Relaxed structures: I4/mcm Mo5Si3(100) on R-3 NiTiO3(10-11)

1 cell of Mo5Si3(100) on 1 of NiTiO3(10-11), with [001] along [1-210]; the film is strained by +2.6% and −0.8% in the plane and −0.3% along its normal. The learned potential PET-MAD placed the film on the substrate, for up to three pairs of terminations. DFT then relaxed up to 6 Å on each side of the interface, with the rest of the substrate held and the rest of the film rigid, and the same atoms of each slab alone.

The interface (30 Mo, 20 Ni, 60 O, 18 Si and 20 Ti atoms), relaxed in r2SCAN+rVV10:
148
Lattice="5.0184 0 0 0 9.5549 0 0 0 48" pbc="T T F"
O 1.79 3.772 6.591
O 4.299 8.549 6.591
Ni 0.096 2.924 7.08
Ni 2.604 7.702 7.081
O 3.681 1.502 7.505
O 1.171 6.276 7.503
Ti 4.942 0.015 7.851
Ti 2.434 4.793 7.851
O 4.221 4.237 8.156
O 1.711 9.016 8.157
O 0.914 1.846 8.528
O 3.424 6.622 8.529
Ti 2.558 1.149 8.951
Ti 0.05 5.926 8.951
O 1.522 4.478 9.393
O 4.03 9.257 9.394
Ni 0.012 3.148 9.905
Ni 2.521 7.925 9.905
O 3.226 2.331 10.242
O 0.717 7.107 10.242
O 1.821 0.199 10.729
O 4.33 4.977 10.729
Ni 2.533 4.119 11.112
Ni 0.024 8.896 11.112
O 0.98 2.743 11.631
O 3.489 7.52 11.631
Ti 2.509 1.381 11.98
Ti 0 6.159 11.98
O 4.199 0.667 12.357
O 1.69 5.445 12.357
O 3.329 3.122 12.797
O 0.819 7.9 12.797
Ti 0 2.408 13.174
Ti 2.509 7.186 13.174
O 1.541 1.046 13.548
O 4.05 5.824 13.548
Ni 2.509 4.507 14.026
Ni 0 9.284 14.026
O 0.722 3.631 14.395
O 3.231 8.408 14.395
O 4.297 1.477 14.9
O 1.788 6.254 14.9
Ni 2.509 0.601 15.269
Ni 0 5.378 15.269
O 3.477 4.061 15.747
O 0.968 8.838 15.747
Ti 0 2.699 16.122
Ti 2.509 7.477 16.122
O 1.69 1.985 16.498
O 4.199 6.762 16.498
O 0.819 4.44 16.939
O 3.329 9.217 16.939
Ti 2.509 3.726 17.315
Ti 0 8.503 17.315
O 4.05 2.364 17.689
O 1.541 7.141 17.689
Ni 2.509 1.047 18.168
Ni 0 5.824 18.168
O 0.722 0.171 18.536
O 3.231 4.949 18.536
O 1.788 2.794 19.042
O 4.297 7.572 19.042
Ni 0 1.919 19.411
Ni 2.509 6.696 19.411
O 3.477 0.601 19.889
O 0.968 5.379 19.889
Ti 2.509 4.017 20.263
Ti 0 8.794 20.263
O 4.199 3.303 20.64
O 1.69 8.08 20.64
O 0.819 0.981 21.08
O 3.329 5.758 21.08
Ti 5.012 5.027 21.433
Ti 2.509 0.274 21.456
O 1.553 3.671 21.839
O 4.055 8.465 21.834
Ni 0.01 2.355 22.325
Ni 2.501 7.155 22.282
O 3.243 1.468 22.701
O 0.723 6.24 22.662
O 4.291 4.08 23.18
O 1.788 8.883 23.183
Ni 2.515 3.195 23.594
Ni 0.007 8.013 23.557
O 3.474 6.676 23.984
O 0.964 1.886 24.085
Ti 2.536 0.534 24.42
Ti 0.024 5.309 24.358
O 1.7 4.595 24.828
O 4.207 9.368 24.862
O 0.842 7.021 25.162
O 3.332 2.225 25.277
Ti 2.506 6.263 25.466
Ti 0.007 1.496 25.637
O 4.043 4.995 25.93
O 1.568 0.12 26.001
Ni 0.058 8.353 26.535
Ni 2.481 3.601 26.599
O 0.581 2.948 26.754
O 3.243 7.501 26.763
Mo 4.654 4.612 27.864
Mo 2.271 9.216 27.909
Si 0.895 6.898 28.408
Si 3.493 6.925 28.401
Mo 0.931 2.18 28.606
Mo 3.384 2.102 28.725
Mo 2.253 4.795 29.105
Mo 4.723 9.159 29.191
Si 2.132 0.515 30.218
Si 4.746 3.718 30.21
Mo 4.727 6.184 30.604
Mo 2.225 7.605 30.569
Mo 4.742 1.373 31.216
Mo 2.219 2.854 31.202
Si 2.224 5.305 31.657
Si 4.721 8.471 31.681
Mo 4.736 4.252 32.602
Mo 2.212 9.522 32.61
Si 0.965 2.114 33.303
Si 3.473 2.114 33.305
Mo 0.965 6.89 33.305
Mo 3.475 6.891 33.303
Mo 2.221 4.257 34.043
Mo 4.727 9.526 34.041
Si 4.731 5.269 34.9
Si 2.217 8.512 34.901
Mo 2.216 1.397 35.459
Mo 4.731 2.829 35.463
Mo 4.725 7.608 35.95
Mo 2.222 6.174 35.951
Si 4.727 0.506 36.482
Si 2.221 3.721 36.483
Mo 4.73 4.717 37.376
Mo 2.22 9.067 37.377
Mo 0.965 2.115 38.102
Mo 3.474 2.114 38.101
Si 0.963 6.892 38.069
Si 3.472 6.894 38.072
Mo 2.221 4.745 38.811
Mo 4.73 9.041 38.808
Si 2.223 0.525 39.806
Si 4.734 3.705 39.804
Mo 4.727 6.189 40.157
Mo 2.212 7.595 40.159
Mo 4.732 1.277 40.552
Mo 2.23 2.953 40.552
Si 2.215 5.364 41.29
Si 4.727 8.419 41.285

The slab of R-3 NiTiO3(10-11) alone (20 Ni, 60 O and 20 Ti atoms), relaxed in r2SCAN+rVV10:
100
Lattice="5.0184 0 0 0 9.5549 0 0 0 33.6" pbc="T T F"
O 1.79 3.772 6.675
O 4.299 8.549 6.675
Ni 0.096 2.924 7.164
Ni 2.604 7.702 7.165
O 3.681 1.502 7.588
O 1.171 6.276 7.587
Ti 4.942 0.015 7.935
Ti 2.434 4.793 7.935
O 4.221 4.237 8.241
O 1.711 9.016 8.241
O 0.914 1.846 8.613
O 3.424 6.622 8.613
Ti 2.558 1.149 9.035
Ti 0.05 5.926 9.035
O 1.522 4.478 9.477
O 4.03 9.257 9.478
Ni 0.012 3.148 9.989
Ni 2.521 7.925 9.989
O 3.226 2.331 10.326
O 0.717 7.107 10.326
O 1.821 0.199 10.813
O 4.33 4.977 10.813
Ni 2.533 4.119 11.196
Ni 0.024 8.896 11.196
O 0.98 2.743 11.716
O 3.489 7.52 11.715
Ti 2.509 1.381 12.064
Ti 0 6.159 12.064
O 4.199 0.667 12.441
O 1.69 5.445 12.441
O 3.329 3.122 12.881
O 0.819 7.9 12.881
Ti 0 2.408 13.258
Ti 2.509 7.186 13.258
O 1.541 1.046 13.632
O 4.05 5.824 13.632
Ni 2.509 4.507 14.11
Ni 0 9.284 14.11
O 0.722 3.631 14.479
O 3.231 8.408 14.479
O 4.297 1.477 14.984
O 1.788 6.254 14.984
Ni 2.509 0.601 15.353
Ni 0 5.378 15.353
O 3.477 4.061 15.832
O 0.968 8.838 15.832
Ti 0 2.699 16.206
Ti 2.509 7.477 16.206
O 1.69 1.985 16.582
O 4.199 6.762 16.582
O 0.819 4.44 17.023
O 3.329 9.217 17.023
Ti 2.509 3.726 17.399
Ti 0 8.503 17.399
O 4.05 2.364 17.773
O 1.541 7.141 17.773
Ni 2.509 1.047 18.252
Ni 0 5.824 18.252
O 0.722 0.171 18.62
O 3.231 4.949 18.62
O 1.788 2.794 19.126
O 4.297 7.572 19.126
Ni 0 1.919 19.495
Ni 2.509 6.696 19.495
O 3.477 0.601 19.973
O 0.968 5.379 19.973
Ti 2.509 4.017 20.347
Ti 0 8.794 20.347
O 4.199 3.303 20.724
O 1.69 8.08 20.724
O 0.819 0.981 21.164
O 3.329 5.758 21.164
Ti 2.511 0.276 21.55
Ti 0.002 5.054 21.55
O 1.538 3.68 21.908
O 4.047 8.457 21.908
Ni 5.005 2.366 22.377
Ni 2.496 7.144 22.377
O 3.229 1.466 22.786
O 0.72 6.243 22.786
O 4.277 4.098 23.264
O 1.768 8.875 23.264
Ni 2.506 3.213 23.613
Ni 5.016 7.991 23.613
O 0.987 1.945 24.086
O 3.496 6.722 24.085
Ti 2.463 0.499 24.552
Ti 4.972 5.277 24.552
O 1.624 4.578 24.89
O 4.133 9.355 24.89
O 3.315 2.195 25.369
O 0.806 6.972 25.369
Ti 0.109 1.651 25.664
Ti 2.618 6.429 25.664
O 1.34 0.15 25.995
O 3.849 4.927 25.994
Ni 2.401 3.566 26.357
Ni 4.91 8.343 26.357
O 0.798 2.717 26.859
O 3.307 7.495 26.859

The strained slab of I4/mcm Mo5Si3(100) alone (30 Mo and 18 Si atoms), relaxed in r2SCAN+rVV10:
48
Lattice="5.0184 0 0 0 9.5549 0 0 0 26.88" pbc="T T F"
Mo 4.753 4.651 6.867
Mo 2.244 9.017 6.868
Si 0.985 6.835 7.023
Si 3.495 6.832 7.023
Mo 0.985 2.058 7.423
Mo 3.494 2.056 7.422
Mo 2.239 4.653 7.994
Mo 4.747 9.015 7.994
Si 2.237 0.497 9.013
Si 4.746 3.616 9.013
Mo 4.75 6.151 9.31
Mo 2.24 7.517 9.309
Mo 4.747 1.27 9.965
Mo 2.239 2.844 9.965
Si 2.239 5.264 10.471
Si 4.749 8.405 10.471
Mo 4.748 4.215 11.37
Mo 2.238 9.454 11.37
Si 0.984 2.058 12.074
Si 3.493 2.057 12.075
Mo 0.984 6.833 12.075
Mo 3.494 6.835 12.073
Mo 2.24 4.2 12.814
Mo 4.747 9.469 12.811
Si 4.75 5.213 13.671
Si 2.237 8.456 13.671
Mo 2.236 1.341 14.229
Mo 4.75 2.773 14.233
Mo 2.241 6.117 14.721
Mo 4.745 7.551 14.72
Si 4.747 0.45 15.252
Si 2.241 3.665 15.253
Mo 4.75 4.661 16.146
Mo 2.239 9.011 16.147
Si 0.982 6.835 16.839
Si 3.492 6.837 16.842
Mo 0.985 2.058 16.872
Mo 3.494 2.058 16.871
Mo 2.241 4.688 17.582
Mo 4.749 8.985 17.578
Si 2.243 0.468 18.576
Si 4.754 3.649 18.574
Mo 4.747 6.132 18.927
Mo 2.232 7.538 18.929
Mo 4.751 1.22 19.322
Mo 2.249 2.896 19.323
Si 2.235 5.308 20.061
Si 4.747 8.362 20.055

The strained slab of I4/mcm Mo5Si3(100) alone (30 Mo and 18 Si atoms), relaxed in r2SCAN+rVV10:
48
Lattice="5.0184 0 0 0 9.5549 0 0 0 28" pbc="T T F"
Mo 0.691 0.996 6.955
Mo 3.2 9.018 6.956
Si 3.202 1.948 7.488
Si 0.692 8.066 7.488
Mo 0.692 2.808 8.58
Mo 3.201 7.205 8.58
Si 1.946 5.007 8.986
Si 4.456 5.007 8.986
Mo 1.947 0.23 9.223
Mo 4.456 0.229 9.223
Mo 3.201 2.864 9.926
Mo 0.692 7.15 9.926
Si 0.692 1.82 10.85
Si 3.201 8.193 10.849
Mo 0.692 4.322 11.309
Mo 3.201 5.691 11.309
Mo 3.201 0.988 11.865
Mo 0.692 9.026 11.865
Si 3.201 3.422 12.402
Si 0.693 6.591 12.402
Mo 0.691 2.37 13.262
Mo 3.202 7.643 13.26
Si 1.947 0.23 13.998
Si 4.455 0.229 14
Mo 1.947 5.006 13.999
Mo 4.457 5.007 13.998
Mo 3.203 2.373 14.738
Mo 0.691 7.641 14.736
Si 0.694 3.385 15.595
Si 3.199 6.628 15.596
Mo 0.694 0.963 16.134
Mo 3.202 9.052 16.133
Mo 3.203 4.342 16.682
Mo 0.69 5.671 16.68
Si 3.207 1.85 17.143
Si 0.692 8.165 17.144
Mo 0.692 2.878 18.077
Mo 3.201 7.141 18.077
Mo 1.948 0.23 18.754
Mo 4.457 0.231 18.756
Si 1.944 5.009 18.978
Si 4.454 5.008 18.981
Mo 3.203 2.805 19.453
Mo 0.693 7.211 19.454
Si 0.7 1.948 20.459
Si 3.205 8.068 20.457
Mo 3.2 0.918 21.079
Mo 0.692 9.095 21.079

The strained slab of I4/mcm Mo5Si3(100) alone (30 Mo and 18 Si atoms), relaxed in r2SCAN+rVV10:
48
Lattice="5.0184 0 0 0 9.5549 0 0 0 26.88" pbc="T T F"
Si 3.201 0.577 6.811
Si 0.692 3.566 6.811
Mo 0.689 5.98 7.516
Mo 3.197 7.718 7.516
Mo 0.698 1.326 7.931
Mo 3.208 2.817 7.931
Si 3.202 5.286 8.291
Si 0.692 8.412 8.291
Mo 0.693 4.218 9.286
Mo 3.202 9.48 9.286
Si 1.95 2.072 10.004
Si 4.46 2.071 10.006
Mo 1.952 6.849 9.992
Mo 4.461 6.848 9.992
Mo 3.205 4.231 10.695
Mo 0.694 9.467 10.696
Si 0.698 5.249 11.593
Si 3.205 8.448 11.594
Mo 3.204 1.355 12.139
Mo 0.701 2.787 12.143
Mo 3.21 6.131 12.631
Mo 0.695 7.565 12.63
Si 0.697 0.451 13.19
Si 3.21 3.691 13.19
Mo 0.699 4.707 14.048
Mo 3.207 8.99 14.05
Mo 1.954 2.071 14.786
Mo 4.462 2.07 14.787
Si 1.952 6.848 14.787
Si 4.462 6.849 14.786
Mo 3.208 4.701 15.492
Mo 0.7 8.998 15.493
Si 3.209 0.475 16.412
Si 0.699 3.668 16.412
Mo 0.697 6.111 16.9
Mo 3.209 7.589 16.901
Mo 0.706 1.398 17.503
Mo 3.21 2.744 17.504
Si 3.207 5.257 17.869
Si 0.697 8.441 17.869
Mo 0.699 4.228 18.895
Mo 3.214 9.467 18.896
Mo 1.954 6.846 19.43
Mo 4.461 6.852 19.428
Si 1.959 2.075 19.76
Si 4.468 2.065 19.757
Mo 3.225 4.3 20.041
Mo 0.718 9.396 20.041
